Relaxed crystal structures

LiNbFe2P2 (P21/m), relaxed in r2SCAN:
{"group": "P2_1/m", "cell": {"a": 6.312, "b": 3.461, "c": 7.134, "beta": 89.79}, "sites": [["Nb", "2e", 0.0383, 0.25, 0.6662], ["Li", "2e", 0.5275, 0.25, 0.8372], ["Fe", "2e", 0.1351, 0.25, 0.0629], ["Fe", "2e", 0.6352, 0.25, 0.4402], ["P", "2e", 0.2692, 0.25, 0.3587], ["P", "2e", 0.77, 0.25, 0.1287]]}

LiNbFe2P2 (P4/nmm), relaxed in r2SCAN:
{"group": "P4/nmm", "origin": 2, "cell": {"a": 3.553, "c": 12.812}, "sites": [["Nb", "2c", 0.25, 0.25, 0.0716], ["P", "2c", 0.25, 0.25, 0.8726], ["Fe", "4f", 0.75, 0.25, 0.2512], ["P", "2c", 0.25, 0.25, 0.3705], ["Li", "2c", 0.25, 0.25, 0.5725]]}

LiNbFe2SiP (P4/nmm), relaxed in r2SCAN:
{"group": "P4/nmm", "origin": 2, "cell": {"a": 3.588, "c": 12.933}, "sites": [["Nb", "2c", 0.25, 0.25, 0.0757], ["Si", "2c", 0.25, 0.25, 0.8711], ["Fe", "4f", 0.75, 0.25, 0.255], ["P", "2c", 0.25, 0.25, 0.3719], ["Li", "2c", 0.25, 0.25, 0.5717]]}

MgNbFe2P2 (P4/nmm), relaxed in r2SCAN:
{"group": "P4/nmm", "origin": 2, "cell": {"a": 3.59, "c": 12.927}, "sites": [["Nb", "2c", 0.25, 0.25, 0.0694], ["P", "2c", 0.25, 0.25, 0.874], ["Fe", "4f", 0.75, 0.25, 0.2484], ["P", "2c", 0.25, 0.25, 0.3739], ["Mg", "2c", 0.25, 0.25, 0.5786]]}

ScNbFe2SiP (P4/nmm), relaxed in r2SCAN:
{"group": "P4/nmm", "origin": 2, "cell": {"a": 3.584, "c": 13.39}, "sites": [["Nb", "2c", 0.25, 0.25, 0.0688], ["Si", "2c", 0.25, 0.25, 0.8727], ["Fe", "4f", 0.75, 0.25, 0.2486], ["P", "2c", 0.25, 0.25, 0.3716], ["Sc", "2c", 0.25, 0.25, 0.5764]]}

LiNbFeCoP2 (P-4m2), relaxed in r2SCAN:
{"group": "P-4m2", "cell": {"a": 3.565, "c": 12.149}, "sites": [["Nb", "2g", 0, 0.5, 0.0729], ["P", "2g", 0, 0.5, 0.8574], ["Fe", "2e", 0, 0, 0.2518], ["Co", "2f", 0.5, 0.5, 0.2527], ["P", "2g", 0, 0.5, 0.3604], ["Li", "2g", 0, 0.5, 0.5759]]}

Li2Nb2Fe3CoP4 (P-42m), relaxed in r2SCAN:
{"group": "P-42m", "cell": {"a": 5.031, "c": 12.379}, "sites": [["Nb", "4n", 0.2554, 0.2554, 0.0731], ["P", "4n", 0.2444, 0.2444, 0.863], ["Co", "2g", 0, 0, 0.251], ["Fe", "2h", 0.5, 0.5, 0.2543], ["Fe", "4m", 0, 0.5, 0.2519], ["P", "4n", 0.2457, 0.2457, 0.3631], ["Li", "4n", 0.2473, 0.2473, 0.5737]]}

LiScNb2Fe4P4 (Pmma), relaxed in r2SCAN:
{"group": "Pmma", "cell": {"a": 5.06, "b": 5.025, "c": 12.96}, "sites": [["Nb", "2e", 0.25, 0, 0.0698], ["Nb", "2f", 0.25, 0.5, 0.9293], ["P", "2e", 0.25, 0, 0.8725], ["P", "2f", 0.25, 0.5, 0.1269], ["Fe", "8l", 0.0063, 0.2501, 0.2474], ["P", "2e", 0.25, 0, 0.3736], ["P", "2f", 0.25, 0.5, 0.6361], ["Sc", "2e", 0.25, 0, 0.5799], ["Li", "2f", 0.25, 0.5, 0.4219]]}

KNb2Fe4P4 (I4/mmm), relaxed in r2SCAN:
{"group": "I4/mmm", "cell": {"a": 3.551, "c": 27.422}, "sites": [["K", "2a", 0, 0, 0], ["Nb", "4e", 0, 0, 0.2838], ["Fe", "8g", 0, 0.5, 0.1326], ["P", "4e", 0, 0, 0.1904], ["P", "4e", 0, 0, 0.4214]]}

LiNbFe2P2 (Pmma), relaxed in r2SCAN:
{"group": "Pmma", "cell": {"a": 5.046, "b": 5.076, "c": 6.216}, "sites": [["Nb", "2e", 0.25, 0, 0.3357], ["Li", "2f", 0.25, 0.5, 0.6464], ["Fe", "4g", 0, 0.2545, 0], ["P", "2e", 0.25, 0, 0.7507], ["P", "2f", 0.25, 0.5, 0.2445]]}

LiNbFe2P2 (P4mm), relaxed in r2SCAN:
{"group": "P4mm", "cell": {"a": 3.527, "c": 6.308}, "sites": [["Nb", "1b", 0.5, 0.5, 0.34], ["Li", "1a", 0, 0, 0.6378], ["Fe", "2c", 0.5, 0, -0.0165], ["P", "1a", 0, 0, 0.2459], ["P", "1b", 0.5, 0.5, 0.7401]]}

LiNbFe2P2 (Pmma), relaxed in PBEsol:
{"group": "Pmma", "cell": {"a": 5.064, "b": 5.022, "c": 5.912}, "sites": [["Nb", "2e", 0.25, 0, 0.337], ["Li", "2f", 0.25, 0.5, 0.6544], ["Fe", "4g", 0, 0.2522, 0], ["P", "2e", 0.25, 0, 0.7767], ["P", "2f", 0.25, 0.5, 0.2286]]}
